Relaxed point defects in Al2GeMgP4 (I-4)

Each is one defect in a periodic cell, named by the atoms that it adds and removes. Nearby atoms may have rearranged, and its site needn't be the most stable one. Unless it was free, the lattice is the bulk crystal's, which may come from another functional.

One P vacancy (Al12Ge6Mg6P23, charge +3), loosely relaxed in r2SCAN:
47
Lattice="2.7644 -8.2931 -5.5619 2.7644 8.2931 -5.5619 8.2931 -2.7644 5.5619" pbc="T T T"
Al 5.532 -2.742 -8.408
Mg 8.442 -0.127 -8.159
Al 5.239 3.004 -7.98
P 4.264 -4.101 -6.921
P 6.77 -1.395 -6.918
P 4.158 1.364 -6.857
Ge 5.945 -5.212 -5.869
Al 8.326 -2.69 -5.601
Ge 11.049 -0.024 -5.552
Al 2.836 -2.72 -5.549
Ge 5.528 0.014 -5.513
Al 8.308 2.756 -5.504
Ge 5.515 5.526 -5.523
P 12.38 -4.269 -4.219
P 7.027 -4.157 -4.186
P 4.12 -1.288 -4.179
P 9.631 -1.277 -4.22
P 6.942 1.311 -4.199
P 4.092 4.212 -4.227
Al 8.358 -5.543 -2.78
Mg 11.008 -2.759 -2.804
Mg 5.52 -2.744 -2.778
Al 2.723 0.029 -2.836
Al 8.283 0.003 -2.777
Mg 5.524 2.771 -2.797
P 9.578 -9.704 -1.384
P 1.493 -1.354 -1.356
P 7.012 -1.371 -1.35
P 9.598 1.363 -1.381
P 6.966 4.196 -1.356
P 7.019 -6.826 -1.319
P 4.109 -4.159 -1.288
P 9.633 -4.208 -1.327
P 4.051 1.28 -1.299
Al 10.704 5.132 -0.347
Ge 8.304 -2.789 -0.014
Al 5.598 -0.041 0.014
Al 10.997 0.016 0.002
Ge 8.234 2.717 -0.04
P 9.855 -7.086 1.28
P 9.688 -1.457 1.322
P 4.167 -1.433 1.323
P 6.902 -4.076 1.359
P 6.883 1.421 1.352
Mg 8.354 -5.587 2.7
Al 5.506 -2.782 2.741
Mg 8.329 -0.021 2.773

One P vacancy (Al12Ge6Mg6P23, charge -3), loosely relaxed in r2SCAN:
47
Lattice="2.7644 -8.2931 -5.5619 2.7644 8.2931 -5.5619 8.2931 -2.7644 5.5619" pbc="T T T"
Al 5.555 0.153 -10.847
Al 5.774 2.325 -8.506
Al 5.516 -2.769 -8.34
P 6.859 -1.347 -6.983
P 4.286 -4.119 -6.862
P 4.209 1.389 -6.899
Al 8.328 -2.703 -5.621
Ge 5.503 -0.033 -5.565
Al 2.786 2.768 -5.572
Al 2.815 -2.829 -5.536
Ge 5.461 -5.671 -5.36
P 7.04 -4.144 -4.277
P 9.671 -1.284 -4.253
P 12.442 -4.253 -4.22
P 4.111 -1.342 -4.163
P 6.95 1.306 -4.249
P 4.096 4.251 -4.235
Mg 5.15 -7.898 -3.039
Al 8.27 -5.494 -2.816
Mg 5.534 -2.879 -2.762
Mg 11.035 -2.792 -2.776
Al 8.282 -0.023 -2.819
Mg 5.526 2.782 -2.816
Al 2.769 0.011 -2.728
P 6.911 -6.869 -1.448
P 3.979 -4.316 -1.44
P 4.131 1.348 -1.358
P 9.599 1.322 -1.38
P 7.012 4.203 -1.38
P 9.664 -9.743 -1.293
P 9.609 -4.239 -1.297
P 6.987 -1.373 -1.34
P 1.363 -1.214 -1.268
Ge 8.337 -8.247 -0.07
Al 5.491 -5.532 -0.112
Ge 2.791 -2.699 -0.053
Ge 8.303 -2.784 0.019
Al 5.511 -0.008 0.005
Ge 8.289 2.744 -0.007
P 6.844 -4.093 1.334
P 9.877 -7.135 1.397
P 9.731 -1.445 1.352
P 4.109 -1.304 1.447
P 6.872 1.431 1.353
Mg 8.386 -5.546 2.785
Al 5.533 -2.687 2.777
Mg 8.326 0.017 2.83

One P vacancy (Al12Ge6Mg6P23, charge +1), loosely relaxed in r2SCAN:
47
Lattice="2.7644 -8.2931 -5.5619 2.7644 8.2931 -5.5619 8.2931 -2.7644 5.5619" pbc="T T T"
Al 5.544 -2.831 -8.288
Al 5.366 2.952 -8.133
P 6.858 -1.319 -7.018
P 4.216 1.388 -6.908
P 4.299 -4.175 -6.789
Al 2.84 -2.757 -5.584
Al 8.286 -2.74 -5.636
Ge 5.559 -0.005 -5.56
Ge 11.016 -0.026 -5.585
Ge 5.528 5.528 -5.514
Ge 5.487 -5.693 -5.299
P 12.42 -4.327 -4.176
P 7.009 -4.188 -4.242
P 4.141 -1.299 -4.207
P 9.617 -1.309 -4.247
P 6.949 1.324 -4.22
P 4.111 4.202 -4.216
Mg 5.461 -8.056 -2.971
Al 8.334 -5.477 -2.801
Mg 5.603 -2.75 -2.812
Mg 11.034 -2.761 -2.817
Al 2.821 0.047 -2.785
Al 8.294 0.006 -2.801
Mg 5.512 2.746 -2.757
P 9.606 -9.715 -1.365
P 6.996 -6.837 -1.382
P 9.611 1.348 -1.373
P 6.997 4.187 -1.365
P 9.644 -4.189 -1.326
P 4.123 -4.132 -1.322
P 1.507 -1.339 -1.347
P 7.023 -1.338 -1.34
P 4.071 1.35 -1.298
Al 10.751 5.151 -0.271
Al 5.556 -5.534 0.015
Ge 8.333 -2.755 -0.01
Al 5.539 -0.009 -0.028
Al 11.044 0.009 -0.003
Ge 8.239 2.701 -0.024
P 9.774 -7.038 1.278
P 6.894 -4.048 1.337
P 4.148 -1.4 1.353
P 9.734 -1.449 1.351
P 6.874 1.415 1.366
Mg 8.329 -5.547 2.732
Al 5.507 -2.758 2.749
Mg 8.367 0.034 2.813

One P vacancy (Al12Ge6Mg6P23, charge -1), loosely relaxed in r2SCAN:
47
Lattice="2.7644 -8.2931 -5.5619 2.7644 8.2931 -5.5619 8.2931 -2.7644 5.5619" pbc="T T T"
Al 5.452 0.091 -10.832
Al 5.484 2.411 -8.527
Al 5.532 -2.787 -8.299
P 6.87 -1.314 -7.009
P 4.159 1.375 -6.863
P 4.331 -4.152 -6.804
Al 8.334 -2.677 -5.637
Ge 5.516 -0.028 -5.564
Al 2.842 -2.81 -5.541
Ge 5.604 -5.64 -5.327
P 7.097 -4.109 -4.251
P 6.957 1.312 -4.255
P 12.419 -4.292 -4.167
P 4.126 -1.326 -4.165
P 9.658 -1.274 -4.249
P 4.104 4.222 -4.224
Mg 5.212 -7.989 -3.155
Al 8.324 -5.48 -2.813
Mg 5.575 -2.821 -2.784
Mg 11.007 -2.793 -2.772
Al 8.287 -0.001 -2.81
Mg 5.556 2.773 -2.805
Al 2.802 0.025 -2.722
P 6.921 -6.868 -1.492
P 4.011 -4.308 -1.495
P 9.601 1.338 -1.362
P 4.161 1.355 -1.351
P 7.013 4.207 -1.368
P 9.635 -9.707 -1.299
P 9.626 -4.237 -1.283
P 7.02 -1.371 -1.338
P 1.421 -1.234 -1.231
Ge 8.257 -8.251 -0.071
Al 5.51 -5.537 -0.083
Ge 2.752 -2.801 -0.057
Ge 8.325 -2.78 0.024
Al 5.544 -0.02 -0.022
Al 11.04 0.001 0.018
Ge 8.275 2.738 -0.01
P 9.758 -7.053 1.331
P 6.854 -4.084 1.325
P 4.104 -1.416 1.329
P 9.724 -1.456 1.387
P 6.884 1.423 1.362
Mg 8.344 -5.504 2.81
Al 5.537 -2.724 2.774
Mg 8.353 0.042 2.85

One P vacancy (Al12Ge6Mg6P23, charge +2, atomic moments summing to 0.4 μB), relaxed in r2SCAN:
47
Lattice="2.7644 -8.2931 -5.5619 2.7644 8.2931 -5.5619 8.2931 -2.7644 5.5619" pbc="T T T"
Al 5.535 -2.785 -8.355
Al 5.268 2.997 -8.024
P 6.807 -1.371 -6.955
P 4.274 -4.124 -6.878
P 4.176 1.368 -6.871
Ge 5.675 -5.471 -5.572
Al 2.844 -2.74 -5.574
Al 8.312 -2.718 -5.619
Ge 11.037 -0.023 -5.563
Ge 5.543 0.002 -5.528
Al 8.313 2.756 -5.525
Ge 5.513 5.528 -5.523
P 12.399 -4.296 -4.202
P 7.029 -4.159 -4.216
P 4.13 -1.298 -4.192
P 9.626 -1.293 -4.236
P 6.947 1.318 -4.209
P 4.098 4.209 -4.225
Al 8.349 -5.499 -2.797
Mg 5.567 -2.75 -2.795
Mg 11.018 -2.763 -2.814
Al 2.78 0.037 -2.805
Al 8.287 0.001 -2.791
Mg 5.527 2.777 -2.784
Mg 5.608 -8.298 -2.726
P 9.59 -9.701 -1.38
P 1.495 -1.343 -1.353
P 9.596 1.355 -1.376
P 6.986 4.197 -1.365
P 7.022 -6.821 -1.346
P 9.639 -4.198 -1.322
P 4.115 -4.145 -1.303
P 7.019 -1.355 -1.343
P 4.097 1.323 -1.337
Al 10.717 5.142 -0.319
Ge 8.322 -2.769 -0.01
Al 5.564 -0.021 -0.019
Al 11.012 0.015 0.003
Ge 8.231 2.712 -0.031
P 9.82 -7.057 1.281
P 6.899 -4.065 1.343
P 9.715 -1.455 1.342
P 4.166 -1.428 1.325
P 6.872 1.417 1.354
Mg 8.336 -5.568 2.718
Al 5.513 -2.77 2.742
Mg 8.345 0.012 2.786

One P vacancy (Al12Ge6Mg6P23, charge -2, atomic moments summing to 0.4 μB), loosely relaxed in r2SCAN:
47
Lattice="2.7644 -8.2931 -5.5619 2.7644 8.2931 -5.5619 8.2931 -2.7644 5.5619" pbc="T T T"
Al 5.501 0.114 -10.849
Al 5.656 2.349 -8.517
Al 5.523 -2.778 -8.328
P 6.86 -1.336 -6.993
P 4.186 1.384 -6.882
P 4.307 -4.131 -6.841
Al 8.33 -2.692 -5.629
Ge 5.508 -0.03 -5.565
Al 2.766 2.766 -5.558
Al 2.824 -2.825 -5.538
Ge 5.533 -5.642 -5.349
P 7.068 -4.125 -4.259
P 6.954 1.308 -4.253
P 12.427 -4.273 -4.197
P 4.115 -1.337 -4.168
P 9.662 -1.28 -4.25
P 4.104 4.238 -4.234
Mg 5.165 -7.934 -3.083
Al 8.301 -5.486 -2.813
Mg 5.551 -2.849 -2.772
Mg 11.024 -2.791 -2.774
Al 8.282 -0.013 -2.813
Mg 5.541 2.778 -2.813
Al 2.786 0.016 -2.727
P 6.923 -6.87 -1.465
P 4 -4.317 -1.464
P 9.601 1.33 -1.374
P 4.14 1.358 -1.359
P 7.011 4.202 -1.372
P 9.644 -9.719 -1.299
P 9.621 -4.236 -1.291
P 7 -1.372 -1.338
P 1.397 -1.23 -1.251
Ge 8.297 -8.249 -0.062
Al 5.505 -5.534 -0.092
Ge 8.313 -2.783 0.019
Ge 2.78 -2.745 -0.05
Al 5.522 -0.008 -0.013
Ge 8.281 2.737 -0.01
P 6.85 -4.083 1.336
P 9.825 -7.108 1.373
P 9.726 -1.453 1.37
P 4.103 -1.346 1.394
P 6.875 1.428 1.355
Mg 8.369 -5.529 2.795
Al 5.528 -2.702 2.778
Mg 8.339 0.032 2.835

One Mg vacancy (Al12Ge6Mg5P24, charge -2), relaxed in r2SCAN:
47
Lattice="2.7644 -8.2931 -5.5619 2.7644 8.2931 -5.5619 8.2931 -2.7644 5.5619" pbc="T T T"
Al 5.577 -2.821 -8.392
Mg 8.282 -0.022 -8.35
Al 5.528 2.761 -8.32
P 4.227 -4.113 -6.914
P 6.832 -1.45 -6.908
P 4.228 1.414 -6.877
Ge 5.567 -5.579 -5.616
Al 2.781 -2.768 -5.558
Al 8.33 -2.831 -5.634
Ge 11.039 -0.01 -5.563
Ge 5.603 0.028 -5.518
Al 8.226 2.725 -5.498
Al 2.823 2.815 -5.503
Ge 5.467 5.508 -5.511
P 4.098 -6.829 -4.217
P 6.941 -4.225 -4.229
P 12.49 -4.237 -4.212
P 4.108 -1.288 -4.216
P 9.616 -1.32 -4.223
P 6.829 1.409 -4.09
P 4.245 4.114 -4.1
Al 8.282 -5.531 -2.793
Mg 5.523 -2.766 -2.78
Mg 11.073 -2.759 -2.78
Al 8.262 0.048 -2.822
Mg 11.048 2.78 -2.767
Al 8.221 5.488 -2.751
Al 2.825 0.057 -2.737
P 4.191 1.485 -1.462
P 6.869 4.048 -1.474
P 1.468 -1.316 -1.353
P 6.989 -1.326 -1.353
P 9.58 -9.725 -1.349
P 6.963 -6.865 -1.335
P 4.06 -4.174 -1.32
P 9.596 -4.186 -1.337
P 9.605 1.334 -1.327
Al 5.486 0.054 -0.06
Ge 8.262 2.82 -0.062
Ge 8.286 -2.748 0.009
Al 11.053 5.522 0.004
P 4.192 -1.453 1.324
P 6.869 1.47 1.325
P 9.709 -6.989 1.353
P 6.849 -4.063 1.351
P 9.734 -1.455 1.353
Mg 8.28 0 2.766

One Mg vacancy (Al12Ge6Mg5P24, charge -1, atomic moments summing to 0.5 μB), relaxed in r2SCAN:
47
Lattice="2.7644 -8.2931 -5.5619 2.7644 8.2931 -5.5619 8.2931 -2.7644 5.5619" pbc="T T T"
Al 5.533 -0.007 -11.111
Mg 8.284 -0.014 -8.354
Al 5.583 -2.831 -8.333
Al 5.53 2.762 -8.339
P 4.228 -4.125 -6.896
P 6.847 -1.438 -6.895
P 4.211 1.414 -6.911
Ge 5.578 -5.584 -5.611
Al 2.773 -2.767 -5.562
Al 8.324 -2.846 -5.623
Ge 5.536 0.01 -5.556
Ge 11.041 0 -5.561
Al 2.798 2.773 -5.528
Al 8.265 2.789 -5.549
Ge 5.507 5.52 -5.532
P 4.107 -6.828 -4.219
P 12.515 -4.262 -4.208
P 6.94 -4.228 -4.225
P 4.096 -1.286 -4.214
P 9.573 -1.285 -4.232
P 6.886 1.376 -4.181
P 4.228 4.113 -4.151
Al 8.285 -5.526 -2.791
Mg 5.536 -2.752 -2.796
Mg 11.051 -2.768 -2.8
Al 8.254 0.046 -2.734
Al 2.82 0.06 -2.728
Al 8.225 5.484 -2.737
P 4.194 1.481 -1.463
P 6.871 4.037 -1.47
P 9.577 -9.731 -1.333
P 6.966 -6.865 -1.34
P 4.065 -4.161 -1.35
P 9.592 -4.181 -1.337
P 1.471 -1.325 -1.345
P 6.967 -1.328 -1.323
P 9.609 1.356 -1.311
Ge 8.293 -2.747 0.017
Al 5.475 0.065 -0.038
Ge 8.251 2.816 -0.041
P 4.195 -1.459 1.338
P 6.871 1.467 1.34
P 9.706 -6.986 1.352
P 6.857 -4.055 1.358
P 9.73 -1.454 1.362
Mg 8.29 -5.513 2.791
Mg 8.275 -0.004 2.781

One Al vacancy (Al11Ge6Mg6P24, charge -3), relaxed in r2SCAN:
47
Lattice="2.7644 -8.2931 -5.5619 2.7644 8.2931 -5.5619 8.2931 -2.7644 5.5619" pbc="T T T"
Al 5.459 -2.768 -8.414
P 6.849 -1.432 -6.972
P 4.236 1.427 -6.957
P 4.247 -4.112 -6.898
Al 2.772 -2.781 -5.561
Al 8.329 -2.744 -5.599
Ge 5.55 -0.008 -5.618
Al 2.77 2.74 -5.569
Ge 5.501 -5.539 -5.475
P 4.061 -6.834 -4.295
P 12.516 -4.234 -4.305
P 7.008 -4.177 -4.229
P 4.126 -1.288 -4.238
P 9.647 -1.276 -4.242
P 6.952 1.294 -4.216
P 4.112 4.209 -4.242
Mg 5.484 -8.224 -2.871
Al 2.836 -5.523 -2.851
Mg 11.115 -2.808 -2.885
Al 8.293 -5.524 -2.776
Mg 5.522 -2.786 -2.787
Al 8.298 -0.023 -2.778
Mg 5.513 2.76 -2.779
Al 2.76 -0.075 -2.714
P 6.945 -6.84 -1.349
P 4.086 -4.209 -1.323
P 9.625 -4.162 -1.349
P 6.971 -1.354 -1.326
P 1.449 -1.317 -1.285
P 9.586 1.323 -1.334
P 4.068 1.351 -1.318
P 6.997 4.156 -1.347
P 9.617 -9.749 -1.243
Ge 8.324 -8.291 -0.091
Ge 2.746 -2.734 -0.079
Al 5.54 -5.511 0.017
Ge 8.296 -2.775 0.029
Al 5.485 -0.025 0.035
Ge 8.306 2.757 0.085
P 9.684 -6.962 1.352
P 6.861 -4.052 1.399
P 4.164 -1.495 1.363
P 9.731 -1.476 1.383
P 6.845 1.406 1.371
Mg 8.336 -5.487 2.857
Al 5.545 -2.681 2.859
Mg 8.249 -0.057 2.869

One Al vacancy (Al11Ge6Mg6P24, charge -2, atomic moments summing to 0.5 μB), relaxed in r2SCAN:
47
Lattice="2.7644 -8.2931 -5.5619 2.7644 8.2931 -5.5619 8.2931 -2.7644 5.5619" pbc="T T T"
Al 5.463 -2.751 -8.402
P 6.846 -1.426 -6.957
P 4.253 -4.098 -6.892
P 4.23 1.418 -6.95
Al 2.774 -2.772 -5.563
Al 8.33 -2.743 -5.595
Ge 5.547 -0.005 -5.608
Al 2.773 2.739 -5.568
Ge 5.531 5.512 -5.573
Ge 5.506 -5.524 -5.472
Al 8.293 2.781 -5.542
P 12.563 -4.223 -4.351
P 4.037 -6.851 -4.347
P 7.008 -4.179 -4.223
P 4.126 -1.295 -4.224
P 9.654 -1.286 -4.231
P 6.952 1.289 -4.212
P 4.104 4.197 -4.213
Mg 5.457 -8.206 -2.861
Mg 11.139 -2.816 -2.896
Al 2.831 -5.555 -2.842
Al 8.296 -5.522 -2.772
Mg 5.535 -2.781 -2.783
Al 8.294 -0.03 -2.776
Mg 5.526 2.751 -2.767
Al 2.788 -0.016 -2.733
Mg 11.008 2.766 -2.735
P 6.936 -6.833 -1.35
P 9.633 -4.162 -1.355
P 1.501 -1.421 -1.37
P 9.585 -9.698 -1.289
P 4.078 -4.202 -1.338
P 6.972 -1.353 -1.32
P 9.569 1.307 -1.317
P 4.073 1.36 -1.298
P 7.001 4.157 -1.339
Ge 8.301 -8.271 -0.054
Ge 8.302 -2.772 0.018
Al 5.496 -0.024 0.043
Ge 8.308 2.759 0.085
P 9.705 -6.96 1.366
P 6.846 -4.039 1.381
P 4.148 -1.474 1.379
P 9.727 -1.469 1.377
P 6.852 1.41 1.38
Al 5.526 -2.691 2.849
Mg 8.28 -0.032 2.859

One Ge vacancy (Al12Ge5Mg6P24, charge -4), relaxed in r2SCAN:
47
Lattice="2.7644 -8.2931 -5.5619 2.7644 8.2931 -5.5619 8.2931 -2.7644 5.5619" pbc="T T T"
Al 5.508 -0.014 -11.043
Al 5.672 -2.781 -8.27
Mg 8.203 -0.083 -8.256
Al 5.415 2.798 -8.279
P 4.211 -4.121 -6.917
P 4.295 1.436 -6.856
P 6.804 -1.449 -6.826
Al 8.244 -2.747 -5.651
Al 2.857 2.721 -5.663
Ge 5.507 -5.555 -5.57
Ge 5.536 5.504 -5.56
Al 2.787 -2.701 -5.522
Ge 11.015 -0.016 -5.538
Al 8.257 2.725 -5.476
P 4.067 -1.268 -4.294
P 6.975 1.273 -4.285
P 4.072 -6.812 -4.161
P 6.938 -4.242 -4.223
P 9.62 -1.356 -4.213
P 4.12 4.181 -4.229
P 12.496 -4.258 -4.125
Mg 5.442 -2.691 -2.889
Al 8.312 0.122 -2.861
Mg 5.623 2.694 -2.862
Al 8.274 -5.528 -2.78
Al 2.757 -0.108 -2.847
Al 8.287 5.511 -2.782
Mg 11.14 -2.657 -2.706
P 6.97 -6.878 -1.355
P 9.594 -4.153 -1.384
P 7 -1.305 -1.428
P 4.055 1.324 -1.388
P 9.595 -9.732 -1.323
P 4.115 -4.166 -1.346
P 1.416 -1.33 -1.291
P 9.64 1.343 -1.302
P 6.988 4.164 -1.322
Al 5.535 -0.004 -0.054
Ge 8.304 -2.705 -0.037
Ge 8.342 2.778 -0.001
P 9.709 -6.962 1.278
P 6.895 -4.032 1.311
P 4.196 -1.43 1.345
P 9.732 -1.432 1.331
P 6.867 1.466 1.33
Mg 8.297 -5.53 2.767
Mg 8.29 -0.016 2.774

One Ge vacancy (Al12Ge5Mg6P24, charge -3, atomic moments summing to 0.5 μB), relaxed in r2SCAN:
47
Lattice="2.7644 -8.2931 -5.5619 2.7644 8.2931 -5.5619 8.2931 -2.7644 5.5619" pbc="T T T"
Al 5.516 -0.01 -11.065
Al 5.588 -2.801 -8.308
Mg 8.26 0.017 -8.319
Al 5.444 2.818 -8.297
P 4.194 -4.111 -6.906
P 6.916 -1.491 -6.945
P 4.255 1.463 -6.9
Ge 5.518 -5.539 -5.582
Al 8.271 -2.77 -5.562
Al 2.838 2.717 -5.611
Ge 5.532 5.509 -5.561
Al 2.779 -2.692 -5.503
Ge 11.029 -0.017 -5.54
Al 8.267 2.718 -5.468
P 4.095 -1.253 -4.317
P 6.975 1.209 -4.326
P 4.07 -6.79 -4.191
P 6.922 -4.233 -4.196
P 12.478 -4.244 -4.154
P 9.631 -1.337 -4.195
P 4.141 4.18 -4.201
Mg 5.422 -2.68 -2.866
Mg 5.624 2.639 -2.875
Al 8.283 -5.516 -2.767
Al 2.776 -0.117 -2.848
Al 8.306 0.114 -2.832
Al 8.283 5.515 -2.777
Mg 11.117 -2.692 -2.712
P 9.59 -4.149 -1.362
P 6.992 -1.311 -1.412
P 4.052 1.32 -1.382
P 9.595 -9.731 -1.326
P 6.987 -6.864 -1.338
P 4.116 -4.172 -1.326
P 1.426 -1.334 -1.301
P 9.643 1.344 -1.292
P 6.961 4.156 -1.346
Ge 8.295 -2.707 -0.024
Al 5.532 -0.002 -0.045
Ge 8.319 2.771 -0.006
P 9.702 -6.961 1.289
P 6.888 -4.035 1.328
P 4.192 -1.439 1.347
P 6.857 1.474 1.338
P 9.726 -1.446 1.354
Mg 8.293 -5.529 2.775
Mg 8.282 -0.009 2.774

One interstitial P atom (Al12Ge6Mg6P25, charge +1), loosely relaxed in r2SCAN:
49
Lattice="2.7644 -8.2931 -5.5619 2.7644 8.2931 -5.5619 8.2931 -2.7644 5.5619" pbc="T T T"
Al 5.502 -2.639 -8.43
Al 5.505 2.679 -8.352
Mg 8.306 -0.154 -8.224
P 4.149 -3.936 -7
P 4.178 1.41 -6.877
P 6.779 -1.457 -6.816
Ge 5.767 -4.682 -5.595
Al 8.471 -2.552 -5.571
Ge 5.483 5.432 -5.587
Ge 5.507 0.03 -5.521
Al 8.261 2.735 -5.509
P 5.763 -6.748 -4.787
P 12.332 -4.231 -4.265
P 4.088 -1.278 -4.19
P 9.729 -1.158 -4.195
P 4.039 4.207 -4.194
P 3.797 -7.307 -4.096
P 7.213 -3.823 -4.091
P 6.863 1.341 -4.128
Al 8.213 -5.546 -2.787
Mg 11.009 -2.75 -2.768
Al 2.646 -0.065 -2.804
Al 8.259 0.015 -2.771
Mg 11.031 2.649 -2.827
Al 8.257 5.477 -2.812
Mg 5.449 -2.702 -2.689
Mg 5.389 2.773 -2.663
P 9.547 -9.722 -1.405
P 4.064 -4.273 -1.361
P 9.552 -4.19 -1.352
P 1.403 -1.456 -1.383
P 6.949 -6.876 -1.314
P 7.008 -1.367 -1.318
P 9.541 1.335 -1.32
P 6.941 4.193 -1.336
P 3.926 1.168 -1.208
Al 10.874 5.351 -0.146
Ge 8.36 -8.231 -0.019
Al 11.029 -5.427 0.01
Ge 8.268 -2.804 0.013
Al 5.544 -0.11 0.033
Al 10.999 -0.011 0.008
Ge 8.196 2.717 0.006
P 9.81 -6.987 1.314
P 4.128 -1.551 1.314
P 9.668 -1.47 1.346
P 6.867 -4.114 1.363
P 6.788 1.428 1.362
Mg 8.272 -0.018 2.783

One interstitial P atom (Al12Ge6Mg6P25, charge +3), relaxed in r2SCAN:
49
Lattice="2.7644 -8.2931 -5.5619 2.7644 8.2931 -5.5619 8.2931 -2.7644 5.5619" pbc="T T T"
Al 5.528 -2.75 -8.331
Mg 8.276 -0.022 -8.34
P 4.255 -4.071 -6.861
P 6.824 -1.426 -6.894
P 4.272 1.402 -6.933
Al 8.289 -2.737 -5.577
Ge 5.527 -0.018 -5.576
Al 8.276 2.727 -5.608
Al 2.973 2.769 -5.567
Al 2.788 -8.252 -5.541
Ge 5.525 -5.507 -5.533
Al 2.777 -2.797 -5.507
P 6.913 1.322 -4.258
P 4.143 -6.828 -4.21
P 7.017 -4.235 -4.214
P 12.508 -4.148 -4.171
P 4.083 -1.267 -4.201
P 9.663 -1.334 -4.238
P 4.135 4.269 -4.201
Al 8.286 0.002 -2.959
Al 2.799 -5.533 -2.795
Mg 5.498 -2.798 -2.847
Mg 5.547 2.778 -2.801
Al 8.244 -5.543 -2.708
Mg 11.037 -2.74 -2.744
Al 2.764 -0.034 -2.712
P 4.086 -4.176 -1.356
P 4.02 1.419 -1.394
P 6.962 4.25 -1.392
P 9.592 -9.744 -1.336
P 6.988 -6.927 -1.342
P 9.65 -4.262 -1.347
P 1.429 -1.352 -1.319
P 7.037 -1.318 -1.296
P 9.534 1.312 -1.272
Al 5.322 0.013 -0.058
Ge 8.312 -8.311 -0.001
Ge 8.28 -3.006 0.017
Ge 2.783 -2.767 -0.019
Ge 8.301 3.01 0.004
P 8.286 -0.004 0.069
P 9.676 -1.447 1.24
P 6.892 1.454 1.212
P 4.165 -1.459 1.331
P 9.716 -7.022 1.358
P 6.819 -4.168 1.379
Al 5.537 -2.739 2.749
Mg 8.354 -5.537 2.751
Mg 8.305 0.018 2.96

One interstitial P atom (Al12Ge6Mg6P25, charge -1), loosely relaxed in r2SCAN:
49
Lattice="2.7644 -8.2931 -5.5619 2.7644 8.2931 -5.5619 8.2931 -2.7644 5.5619" pbc="T T T"
Al 5.564 -2.758 -8.364
P 4.286 -4.109 -6.898
P 6.913 -1.426 -6.911
P 4.233 1.364 -6.938
Al 2.961 -8.152 -5.564
Al 2.801 -2.764 -5.577
Ge 5.569 -0.022 -5.579
Ge 5.467 5.473 -5.577
Ge 5.638 -5.466 -5.55
Al 8.387 -2.737 -5.544
Al 8.271 2.793 -5.452
P 4.266 -6.764 -4.178
P 7.085 -4.216 -4.217
P 12.758 -4.027 -4.243
P 4.146 -1.317 -4.222
P 9.696 -1.304 -4.157
P 6.93 1.295 -4.18
P 4.082 4.158 -4.237
P 10.483 -6.01 -3.762
Al 2.805 -5.558 -2.771
Mg 11.061 -2.905 -2.804
Mg 5.561 -2.83 -2.813
Al 2.775 0.027 -2.845
Al 8.299 0.002 -2.776
Mg 5.573 2.803 -2.765
Mg 5.656 -8.252 -2.748
Al 8.27 -5.58 -2.72
P 7.002 -1.386 -1.385
P 1.498 -1.311 -1.38
P 4.066 1.377 -1.417
P 9.663 1.356 -1.4
P 7.065 4.26 -1.39
P 9.654 -9.699 -1.26
P 4.078 -4.208 -1.32
P 9.559 -4.192 -1.277
P 6.96 -6.821 -1.169
Al 5.363 -0.164 -0.186
Ge 8.601 3.021 -0.118
Ge 8.287 -2.759 0.034
Al 11.06 -0.034 -0.039
Ge 8.338 -8.269 0.064
P 4.098 -1.522 1.287
P 9.692 -1.416 1.339
P 9.788 -6.973 1.374
P 6.866 -4.015 1.404
P 6.151 0.764 1.717
Mg 8.344 -5.496 2.743
Al 5.565 -2.639 2.767
Mg 8.3 0.007 2.815

One interstitial P atom (Al12Ge6Mg6P25, charge -3), relaxed in r2SCAN:
49
Lattice="2.7644 -8.2931 -5.5619 2.7644 8.2931 -5.5619 8.2931 -2.7644 5.5619" pbc="T T T"
Al 5.554 -0.009 -11.07
Al 5.582 2.716 -8.312
Al 5.64 -2.7 -8.25
P 6.997 -1.338 -6.883
P 4.319 -4.074 -6.822
P 4.254 1.448 -6.823
Al 8.391 -2.773 -5.608
Ge 5.605 -5.527 -5.506
Al 2.826 -2.758 -5.508
Ge 5.591 -0.001 -5.542
Ge 5.488 5.474 -5.533
Al 8.301 2.782 -5.445
P 4.198 -6.873 -4.161
P 7.097 -4.236 -4.214
P 9.745 -1.368 -4.247
P 4.16 -1.303 -4.156
P 4.016 4.194 -4.233
P 6.962 1.286 -4.148
P 12.627 -4.107 -4.005
P 10.901 -5.61 -3.946
Mg 5.827 -8.202 -2.777
Al 8.537 -5.531 -2.827
Mg 5.58 -2.86 -2.783
Al 8.393 -0.091 -2.843
Al 2.722 0.014 -2.79
Mg 5.516 2.843 -2.82
Mg 11.048 2.764 -2.767
Mg 11.098 -2.756 -2.685
P 6.976 4.326 -1.513
P 7.057 -1.42 -1.415
P 9.629 1.263 -1.433
P 4.028 1.4 -1.435
P 9.731 -9.667 -1.308
P 4.089 -4.231 -1.311
P 1.451 -1.35 -1.345
P 7.064 -6.724 -1.183
P 9.643 -4.159 -1.231
Ge 7.54 2.11 -0.537
Al 5.606 0.081 -0.25
Ge 8.375 -8.27 0.016
Al 11.001 -0.003 -0.006
Ge 8.285 -2.774 0.056
P 4.191 -1.415 1.168
P 9.784 -6.981 1.41
P 6.855 -4.011 1.43
P 9.666 -1.416 1.375
P 6.021 0.63 1.89
Al 5.542 -2.561 2.741
Mg 8.318 0.248 2.709
